Relaxed structures from a DFT study of the etch step HCl(g) → Cl (on 1 Zr) + H (on 1 O) (HCl splitting its H-Cl bond, starting over Zr and O) on hydroxylated monoclinic ZrO2(-111), with 4.5 bridging OH per nm²

They can include metastable forms, forms that only their symmetry keeps from distorting, and reference structures, such as a clean host or a free molecule. Many lattices were held, and may come from another functional. Learned potentials proposed many of the starting structures, and made any amorphous part.

A slab (1 Cl, 13 H, 78 O and 36 Zr atoms), relaxed in r2SCAN+rVV10 with the first 45 atoms held:
128
Lattice="11.9703 0 0 -4.9808 11.1149 0 0 0 25" pbc="T T F"
H 0.136 2.003 6.001
H 6.455 5.707 6.001
H 0.808 9.414 6
H 7.439 2.711 6.131
H 1.79 6.416 6.131
H -3.862 10.115 6.135
O -0.314 2.757 6.399
O 6.005 6.461 6.4
O 0.357 10.167 6.4
O 7.946 3.331 6.665
O 2.297 7.037 6.664
O -3.355 10.739 6.665
O 10.665 0.424 7.316
O 5.014 4.129 7.315
O -0.636 7.834 7.316
O 4.149 0.677 7.63
O 8.146 0.699 7.563
Zr 9.684 2.355 7.648
O -1.501 4.382 7.631
O 2.496 4.404 7.561
Zr 4.033 6.059 7.648
O -3.155 8.109 7.562
O 4.819 8.087 7.63
Zr -1.617 9.764 7.647
Zr 3.741 2.632 8.046
Zr -1.91 6.337 8.046
Zr 4.411 10.042 8.046
Zr 6.226 0.108 8.101
Zr 0.575 3.813 8.1
Zr 6.894 7.518 8.101
O 1.751 2.014 8.175
O 8.07 5.719 8.178
O 2.42 9.424 8.178
Zr 0.501 0.4 8.405
Zr 6.821 4.106 8.405
Zr 1.17 7.811 8.405
O 5.89 2.14 8.743
O 0.24 5.845 8.743
O 6.559 9.55 8.743
O -0.659 2.231 9.026
O 5.661 5.936 9.027
O 0.01 9.641 9.027
O 8.57 3.07 9.241
O 2.919 6.775 9.241
O -2.731 10.48 9.241
O 3.8 3.011 9.989
O -1.848 6.733 9.981
O 4.469 10.429 10
O 6.699 0.195 10.332
O 1.035 3.896 10.308
O 7.347 7.616 10.318
O 0.243 0.317 10.545
O 6.56 4.02 10.548
O 0.915 7.726 10.551
Zr 5.568 2.027 10.845
Zr -0.086 5.73 10.841
Zr 6.218 9.459 10.871
O 4.252 0.462 10.996
O -1.411 4.175 10.987
O 4.909 7.871 11.012
Zr -0.285 2.341 11.169
Zr 6.031 6.054 11.166
Zr 0.398 9.754 11.177
Zr 8.616 3.569 11.258
Zr 2.966 7.251 11.265
Zr -2.676 10.978 11.254
O 9.741 1.737 11.426
O 4.096 5.421 11.432
O -1.551 9.142 11.434
Zr 8.452 0.148 11.621
Zr 2.767 3.85 11.584
Zr -2.879 7.572 11.562
O 1.773 1.872 11.889
O 8.073 5.607 11.875
O 2.464 9.276 11.899
O 7.312 1.995 12.121
O 1.642 5.681 12.105
O -3.982 9.409 12.11
O 4.531 2.862 12.442
O -1.131 6.572 12.43
O 5.227 10.287 12.489
O -0.194 2.896 13.171
O 6.094 6.598 13.218
O 0.474 10.271 13.194
O 8.983 3.733 13.377
O 3.322 7.311 13.392
O -2.269 11.094 13.391
O 8.088 0.044 13.741
O 2.447 3.749 13.692
O -3.2 7.482 13.685
Zr 1.501 1.791 14.046
Zr 7.841 5.503 14.03
Zr 2.228 9.172 14.028
O 0.282 0.128 14.189
O 6.565 3.9 14.21
O 0.93 7.587 14.234
Zr 7.747 2.123 14.299
Zr 2.079 5.774 14.327
Zr -3.406 9.516 14.276
Zr 4.581 3.253 14.379
Zr -1.055 6.973 14.36
Zr 5.247 10.785 14.488
O 9.813 1.611 14.611
O -1.417 8.953 14.746
Zr -1.35 3.599 14.759
O 0.156 5.199 14.807
O 4.157 5.208 14.828
Zr 4.922 7.152 14.805
Zr -0.628 10.989 14.79
O 5.835 1.511 14.871
O 4.078 9.109 15.028
O 3.323 1.761 15.11
O -2.347 5.513 15.136
O 6.672 8.818 15.143
O 0.286 2.514 15.734
O 6.677 6.181 15.782
O 1.099 9.97 15.76
O 8.665 3.144 15.994
O 2.945 6.849 16.023
H 6.545 9.24 16.026
O -2.608 10.532 16.019
H -0.051 1.776 16.279
H 7.189 6.773 16.344
H 1.615 10.542 16.34
H 2.491 7.588 16.448
H 1.889 0.103 16.495
H 8.227 3.864 16.464
Cl 5.839 10.978 17.041

A slab (1 Cl, 13 H, 78 O and 36 Zr atoms), relaxed in r2SCAN+rVV10 with the first 45 atoms held:
128
Lattice="11.9703 0 0 -4.9808 11.1149 0 0 0 25" pbc="T T F"
H 0.136 2.003 6.001
H 6.455 5.707 6.001
H 0.808 9.414 6
H 7.439 2.711 6.131
H 1.79 6.416 6.131
H -3.862 10.115 6.135
O -0.314 2.757 6.399
O 6.005 6.461 6.4
O 0.357 10.167 6.4
O 7.946 3.331 6.665
O 2.297 7.037 6.664
O -3.355 10.739 6.665
O 10.665 0.424 7.316
O 5.014 4.129 7.315
O -0.636 7.834 7.316
O 4.149 0.677 7.63
O 8.146 0.699 7.563
Zr 9.684 2.355 7.648
O -1.501 4.382 7.631
O 2.496 4.404 7.561
Zr 4.033 6.059 7.648
O -3.155 8.109 7.562
O 4.819 8.087 7.63
Zr -1.617 9.764 7.647
Zr 3.741 2.632 8.046
Zr -1.91 6.337 8.046
Zr 4.411 10.042 8.046
Zr 6.226 0.108 8.101
Zr 0.575 3.813 8.1
Zr 6.894 7.518 8.101
O 1.751 2.014 8.175
O 8.07 5.719 8.178
O 2.42 9.424 8.178
Zr 0.501 0.4 8.405
Zr 6.821 4.106 8.405
Zr 1.17 7.811 8.405
O 5.89 2.14 8.743
O 0.24 5.845 8.743
O 6.559 9.55 8.743
O -0.659 2.231 9.026
O 5.661 5.936 9.027
O 0.01 9.641 9.027
O 8.57 3.07 9.241
O 2.919 6.775 9.241
O -2.731 10.48 9.241
O 3.796 3.011 9.988
O -1.846 6.729 9.982
O 4.466 10.434 9.997
O 6.695 0.199 10.331
O 1.034 3.897 10.309
O 7.347 7.604 10.317
O 0.24 0.321 10.544
O 6.562 4.015 10.549
O 0.918 7.731 10.55
Zr 5.562 2.028 10.844
Zr -0.085 5.736 10.84
Zr 6.218 9.45 10.863
O 4.246 0.465 11.001
O -1.409 4.173 10.996
O 4.912 7.869 11.015
Zr -0.282 2.339 11.162
Zr 6.036 6.042 11.168
Zr 0.393 9.76 11.171
Zr 8.62 3.561 11.263
Zr 2.969 7.257 11.265
Zr -2.683 10.975 11.262
O 4.088 5.424 11.417
O -1.55 9.143 11.428
O 9.747 1.733 11.452
Zr 8.449 0.148 11.626
Zr 2.767 3.857 11.583
Zr -2.878 7.577 11.566
O 1.762 1.88 11.894
O 8.101 5.582 11.877
O 2.449 9.291 11.908
O 7.302 1.994 12.129
O 1.646 5.691 12.106
O -3.989 9.41 12.089
O 4.521 2.864 12.439
O -1.114 6.588 12.429
O 5.204 10.272 12.473
O -0.215 2.901 13.18
O 6.094 6.523 13.193
O 0.457 10.281 13.201
O 9.008 3.68 13.407
O 3.331 7.337 13.392
O -2.304 11.084 13.392
O 2.44 3.754 13.696
O -3.202 7.471 13.669
O 8.143 0.078 13.757
Zr 1.505 1.786 14.048
Zr 7.842 5.499 14.021
Zr 2.188 9.198 14.034
O 0.258 0.166 14.175
O 6.557 3.898 14.189
Zr 7.69 2.126 14.316
Zr 2.123 5.793 14.327
O 0.938 7.599 14.263
Zr -3.536 9.503 14.3
Zr 4.565 3.262 14.375
Zr -1.06 7.012 14.356
Zr 5.305 10.564 14.495
Zr -1.285 3.689 14.731
O 0.168 5.22 14.793
O 4.185 5.215 14.79
Zr 4.962 7.211 14.788
O 6.51 8.845 14.77
O -1.46 8.958 14.765
Zr -0.695 10.963 14.789
O 5.824 1.523 14.871
O 9.846 1.572 14.874
O 3.313 1.754 15.113
O -2.329 5.53 15.122
O 3.979 9.095 15.102
O 0.31 2.572 15.742
O 6.71 6.245 15.762
O 1.051 9.987 15.761
H 9.861 1.487 15.855
O 8.579 3.159 16.014
O 2.989 6.809 16.037
O -2.696 10.524 16.015
H 0.019 1.844 16.326
H 7.208 6.828 16.348
H 1.557 10.547 16.362
H 1.774 0.056 16.519
H 8.12 3.845 16.512
H 2.552 7.561 16.454
Cl 5.796 11.078 17.066

A slab (1 Cl, 13 H, 78 O and 36 Zr atoms), relaxed in r2SCAN+rVV10 with the first 45 atoms held:
128
Lattice="11.9703 0 0 -4.9808 11.1149 0 0 0 25" pbc="T T F"
H 0.136 2.003 6.001
H 6.455 5.707 6.001
H 0.808 9.414 6
H 7.439 2.711 6.131
H 1.79 6.416 6.131
H -3.862 10.115 6.135
O -0.314 2.757 6.399
O 6.005 6.461 6.4
O 0.357 10.167 6.4
O 7.946 3.331 6.665
O 2.297 7.037 6.664
O -3.355 10.739 6.665
O 10.665 0.424 7.316
O 5.014 4.129 7.315
O -0.636 7.834 7.316
O 4.149 0.677 7.63
O 8.146 0.699 7.563
Zr 9.684 2.355 7.648
O -1.501 4.382 7.631
O 2.496 4.404 7.561
Zr 4.033 6.059 7.648
O -3.155 8.109 7.562
O 4.819 8.087 7.63
Zr -1.617 9.764 7.647
Zr 3.741 2.632 8.046
Zr -1.91 6.337 8.046
Zr 4.411 10.042 8.046
Zr 6.226 0.108 8.101
Zr 0.575 3.813 8.1
Zr 6.894 7.518 8.101
O 1.751 2.014 8.175
O 8.07 5.719 8.178
O 2.42 9.424 8.178
Zr 0.501 0.4 8.405
Zr 6.821 4.106 8.405
Zr 1.17 7.811 8.405
O 5.89 2.14 8.743
O 0.24 5.845 8.743
O 6.559 9.55 8.743
O -0.659 2.231 9.026
O 5.661 5.936 9.027
O 0.01 9.641 9.027
O 8.57 3.07 9.241
O 2.919 6.775 9.241
O -2.731 10.48 9.241
O 3.798 3.009 9.987
O -1.847 6.73 9.982
O 4.464 10.436 9.998
O 6.697 0.2 10.333
O 1.033 3.895 10.308
O 7.347 7.605 10.32
O 0.24 0.322 10.544
O 6.563 4.014 10.549
O 0.918 7.733 10.55
Zr 5.567 2.025 10.845
Zr -0.087 5.736 10.839
Zr 6.212 9.454 10.87
O 4.246 0.465 10.997
O -1.407 4.172 11.001
O 4.91 7.868 11.014
Zr -0.283 2.339 11.162
Zr 6.037 6.042 11.164
Zr 0.394 9.763 11.171
Zr 8.619 3.558 11.263
Zr 2.968 7.257 11.264
Zr -2.682 10.973 11.259
O 9.747 1.735 11.447
O 4.088 5.422 11.412
O -1.549 9.143 11.43
Zr 8.457 0.148 11.635
Zr 2.769 3.857 11.577
Zr -2.88 7.578 11.567
O 1.762 1.878 11.891
O 8.102 5.582 11.877
O 2.449 9.294 11.911
O 7.306 1.992 12.135
O 1.642 5.687 12.1
O -3.989 9.414 12.092
O 4.522 2.861 12.437
O -1.116 6.585 12.431
O 5.202 10.275 12.477
O -0.219 2.885 13.191
O 6.096 6.522 13.19
O 0.453 10.293 13.201
O 9.012 3.678 13.407
O 3.328 7.317 13.38
O -2.3 11.088 13.392
O 2.443 3.756 13.688
O -3.199 7.474 13.67
O 8.155 0.089 13.777
Zr 1.51 1.777 14.035
Zr 7.843 5.5 14.018
Zr 2.184 9.198 14.029
O 0.254 0.168 14.197
O 6.563 3.898 14.19
O 0.935 7.604 14.239
Zr 7.706 2.127 14.331
Zr 2.123 5.793 14.313
Zr -3.542 9.507 14.305
Zr 4.572 3.262 14.37
Zr -1.06 7.021 14.355
Zr 5.298 10.567 14.528
Zr -1.286 3.697 14.736
O 0.17 5.242 14.827
O 4.185 5.21 14.797
Zr 4.963 7.205 14.782
O 6.512 8.845 14.78
O -1.461 8.964 14.779
Zr -0.694 10.966 14.793
O 5.826 1.529 14.875
O 9.897 1.595 14.887
O 3.305 1.766 15.126
O -2.326 5.531 15.116
O 3.972 9.065 15.061
O 0.364 2.611 15.73
O 6.714 6.244 15.76
O 1.054 9.987 15.759
H 9.947 1.474 15.868
O 8.592 3.178 16.013
O 2.968 6.8 16.033
O -2.713 10.538 16.016
H 7.207 6.841 16.336
H 2.532 7.556 16.447
H 1.572 10.537 16.358
H 1.741 0.089 16.475
H 0.854 3.015 16.454
H 8.128 3.869 16.499
Cl 5.454 10.937 17.091
